Relaxed structures from a DFT study of the aqueous oxidation of the Si-H bond of Si(GeH3)(SiH3)2-H (a cluster model of SiGe) by peracetic acid; 3 further explicit waters, one-step oxidation

They can include metastable forms and fragments. Learned potentials proposed many of the starting structures.

The reactants' complex (2 C, 1 Ge, 20 H, 6 O and 3 Si atoms, singlet), relaxed in B3LYP-D4 in a continuum of water:
32
pbc="F F F"
Si 0.727 2.106 -2.581
Si 0.398 1.371 -0.381
Si 2.448 1.219 0.746
Ge -1.028 2.882 0.808
H -0.263 0.043 -0.42
O 0.908 -2.411 2.205
O 1.481 -2.119 0.93
C 0.738 -2.556 -0.111
C 1.443 -2.311 -1.409
O -0.349 -3.081 0.025
O -2.6 -1.851 -1.155
O -3.006 -0.361 1.131
O -0.818 -0.54 2.738
H 1.395 3.435 -2.58
H 1.585 1.152 -3.335
H -0.57 2.234 -3.298
H 3.403 0.324 0.042
H 3.054 2.575 0.819
H 2.257 0.723 2.134
H -0.583 4.343 0.586
H -0.985 2.592 2.323
H -2.491 2.742 0.336
H 0.256 -1.643 2.357
H 2.304 -1.642 -1.292
H 1.786 -3.285 -1.794
H 0.723 -1.891 -2.126
H -1.802 -2.352 -0.892
H -2.316 -1.313 -1.91
H -3.168 0.559 0.874
H -2.874 -0.845 0.279
H -1.595 -0.454 2.124
H -0.46 0.356 2.83

The products' complex (2 C, 1 Ge, 20 H, 6 O and 3 Si atoms, singlet), relaxed in B3LYP-D4 in a continuum of water:
32
pbc="F F F"
Si 1.837 -2.063 -2.885
Si 0.894 -1.238 -0.892
Si 1.905 0.828 -0.389
Ge 1.304 -2.782 0.893
H -1.105 -0.374 -1.642
O -0.768 -1.109 -1.05
O -1.778 1.419 1.052
C -1.236 1.249 2.144
C -0.597 2.348 2.939
O -1.193 0.064 2.722
O -2.246 -1.732 1.144
O -1.308 3.098 -1.034
O -1.565 0.88 -2.619
H 1.541 -1.154 -4.027
H 1.298 -3.41 -3.218
H 3.314 -2.17 -2.744
H 1.628 1.844 -1.44
H 1.446 1.368 0.917
H 3.378 0.623 -0.317
H 2.783 -3.223 0.868
H 0.422 -4.039 0.734
H 1.011 -2.156 2.271
H -1.768 -1.545 0.296
H -0.477 3.247 2.324
H 0.374 2.018 3.336
H -1.247 2.579 3.799
H -1.624 -0.644 2.131
H -1.993 -2.637 1.385
H -1.422 2.611 -0.184
H -0.398 3.431 -1.016
H -1.435 1.723 -2.114
H -0.972 0.946 -3.383
